Relaxed structures from a DFT study of a free-standing (011) film of 8 cation layers cut from monoclinic (P21/c) HfO2; bare

They can include metastable forms, forms that only their symmetry keeps from distorting, and reference structures, such as a clean host or a free molecule. Many lattices were held, and may come from another functional. Learned potentials proposed many of the starting structures, and made any amorphous part.

A film (16 Hf and 32 O atoms), relaxed in r2SCAN+rVV10:
48
Lattice="5.0868 0 0 0.8486 7.3276 0 0 0 27.4" pbc="T T F"
O 3.394 0.085 7.021
O 0.773 2.77 7.17
O 1.604 6.273 7.32
Hf 1.737 0.866 7.649
Hf 2.096 4.286 7.578
O 3.999 4.766 8.042
O 2.921 2.479 8.296
Hf 5.009 6.49 8.629
O 0.143 1.005 9.107
Hf 4.66 3.015 9.104
O 1.124 4.556 9.26
O 3.283 7.308 9.398
O 3.504 3.73 10.675
O 5.674 6.44 10.842
Hf 1.282 0.608 10.973
O 0.688 2.657 10.983
Hf 1.741 4.6 11.306
O 3.058 1.192 11.832
O 2.863 6.172 11.923
Hf 4.193 2.767 12.466
O 5.25 4.688 12.766
Hf 4.637 6.734 12.755
O 0.254 0.905 12.886
O 2.447 3.65 13.052
O 2.636 0.047 14.347
O 4.829 2.792 14.513
Hf 1.295 4.291 14.644
O 5.768 6.337 14.633
Hf 0.89 0.931 14.933
O 3.068 4.853 15.477
O 2.025 2.506 15.567
Hf 4.191 6.425 16.093
O 4.395 1.04 16.416
Hf 3.801 3.089 16.427
O 5.344 4.584 16.557
O 2.428 7.296 16.724
O 2.649 3.715 18.002
O 4.807 6.468 18.139
Hf 0.423 0.681 18.295
O 4.941 2.691 18.292
Hf 0.923 4.534 18.771
O 2.161 1.217 19.105
O 1.933 6.258 19.356
Hf 3.346 2.83 19.751
Hf 3.835 6.738 19.821
O 4.328 4.751 20.079
O 4.309 0.926 20.23
O 1.689 3.611 20.379
